Relaxed structures: bilayer Ta2PdTe6

The layers stand free in vacuum.

One layer alone (1 Pd, 2 Ta and 6 Te atoms), relaxed in r2SCAN+rVV10:
9
Lattice="3.5915 0 0 -1.7958 10.1656 0 0 0 25.92" pbc="T T F"
Te 0 9.678 14.25
Te 1.796 3.217 14.813
Te 0 6.321 14.894
Ta 1.796 8.279 15.9
Pd 1.796 1.09 16.352
Ta 0 4.067 16.804
Te 1.796 6.025 17.809
Te 0 9.13 17.891
Te 1.796 2.668 18.453
